Relaxed crystal structures

Mg6HgMnO8 (P4/mmm), relaxed in r2SCAN+U:
{"group": "P4/mmm", "cell": {"a": 4.374, "c": 8.753}, "sites": [["Mg", "1a", 0, 0, 0], ["Mg", "1b", 0, 0, 0.5], ["Mg", "4i", 0, 0.5, 0.256], ["Hg", "1c", 0.5, 0.5, 0], ["Mn", "1d", 0.5, 0.5, 0.5], ["O", "2e", 0, 0.5, 0.5], ["O", "2f", 0, 0.5, 0], ["O", "2g", 0, 0, 0.2498], ["O", "2h", 0.5, 0.5, 0.2671]]}

Ca6ZnMnO8 (P4/mmm), relaxed in r2SCAN+U:
{"group": "P4/mmm", "cell": {"a": 4.697, "c": 9.387}, "sites": [["Ca", "1a", 0, 0, 0], ["Ca", "1b", 0, 0, 0.5], ["Ca", "4i", 0, 0.5, 0.2471], ["Zn", "1c", 0.5, 0.5, 0], ["Mn", "1d", 0.5, 0.5, 0.5], ["O", "2e", 0, 0.5, 0.5], ["O", "2f", 0, 0.5, 0], ["O", "2g", 0, 0, 0.2503], ["O", "2h", 0.5, 0.5, 0.2426]]}

Ca6CdMnO8 (P4/mmm), relaxed in r2SCAN+U:
{"group": "P4/mmm", "cell": {"a": 4.741, "c": 9.474}, "sites": [["Ca", "1a", 0, 0, 0], ["Ca", "1b", 0, 0, 0.5], ["Ca", "4i", 0, 0.5, 0.2529], ["Cd", "1c", 0.5, 0.5, 0], ["Mn", "1d", 0.5, 0.5, 0.5], ["O", "2e", 0, 0.5, 0.5], ["O", "2f", 0, 0.5, 0], ["O", "2g", 0, 0, 0.2492], ["O", "2h", 0.5, 0.5, 0.2626]]}

CaMg6MnO8 (P4/mmm), relaxed in r2SCAN+U:
{"group": "P4/mmm", "cell": {"a": 4.354, "c": 8.642}, "sites": [["Mg", "1a", 0, 0, 0], ["Mg", "1b", 0, 0, 0.5], ["Mg", "4i", 0, 0.5, 0.2548], ["Ca", "1c", 0.5, 0.5, 0], ["Mn", "1d", 0.5, 0.5, 0.5], ["O", "2e", 0, 0.5, 0.5], ["O", "2f", 0, 0.5, 0], ["O", "2g", 0, 0, 0.2512], ["O", "2h", 0.5, 0.5, 0.2577]]}

SrMg6MnO8 (P4/mmm), relaxed in r2SCAN+U:
{"group": "P4/mmm", "cell": {"a": 4.466, "c": 8.712}, "sites": [["Mg", "1a", 0, 0, 0], ["Mg", "1b", 0, 0, 0.5], ["Mg", "4i", 0, 0.5, 0.2601], ["Sr", "1c", 0.5, 0.5, 0], ["Mn", "1d", 0.5, 0.5, 0.5], ["O", "2e", 0, 0.5, 0.5], ["O", "2f", 0, 0.5, 0], ["O", "2g", 0, 0, 0.2524], ["O", "2h", 0.5, 0.5, 0.2676]]}
